Relaxed structures: P4/mmm CoPt(001) on I4/mmm BaO2(001)

2 cells of CoPt(001) on 1 of BaO2(001), with [1-10] along [100]; the film is strained by +0.3% and +0.3% in the plane and −0.3% along its normal. The learned potential PET-MAD placed the film on the substrate, for up to three pairs of terminations. DFT then relaxed up to 6 Å on each side of the interface, with the rest of the substrate held and the rest of the film rigid, and the same atoms of each slab alone.

The interface (6 Ba, 8 Co, 12 O and 8 Pt atoms), relaxed in r2SCAN+rVV10:
34
Lattice="3.7904 0 0 0 3.7904 0 0 0 48" pbc="T T F"
O 3.787 3.781 7.037
Ba 1.89 1.881 7.795
O 3.784 3.783 8.531
O 1.892 1.896 10.434
Ba 3.787 3.784 11.175
O 1.895 1.895 11.912
O 0 0 13.829
Ba 1.895 1.895 14.574
O 0 0 15.319
O 1.895 1.895 17.235
Ba 0 0 17.98
O 1.895 1.895 18.725
O 0 0 20.642
Ba 1.896 1.897 21.443
O 0.001 0.001 22.102
O 1.898 1.901 24.125
Ba 0.003 0.01 24.639
O 3.777 1.913 26.818
Co 0.938 0.976 28.064
Co 2.832 2.885 28.057
Pt 2.828 0.973 29.901
Pt 0.942 2.875 29.906
Co 0.937 0.971 31.734
Co 2.837 2.878 31.733
Pt 2.835 0.98 33.568
Pt 0.94 2.875 33.568
Co 0.94 0.98 35.417
Co 2.835 2.875 35.417
Pt 2.835 0.98 37.266
Pt 0.94 2.875 37.266
Co 0.94 0.98 39.115
Co 2.835 2.875 39.115
Pt 2.835 0.98 40.965
Pt 0.94 2.875 40.965

The strained slab of P4/mmm CoPt(001) alone (8 Co and 8 Pt atoms), relaxed in r2SCAN+rVV10:
16
Lattice="3.7904 0 0 0 3.7904 0 0 0 26.88" pbc="T T F"
Co 0.937 0.979 7.014
Co 2.833 2.874 7.014
Pt 2.832 0.979 8.82
Pt 0.937 2.874 8.82
Co 0.937 0.979 10.656
Co 2.833 2.874 10.656
Pt 2.833 0.979 12.515
Pt 0.937 2.874 12.515
Co 0.937 0.979 14.365
Co 2.833 2.874 14.365
Pt 2.833 0.979 16.214
Pt 0.937 2.874 16.214
Co 0.937 0.979 18.063
Co 2.833 2.874 18.063
Pt 2.833 0.979 19.912
Pt 0.937 2.874 19.912
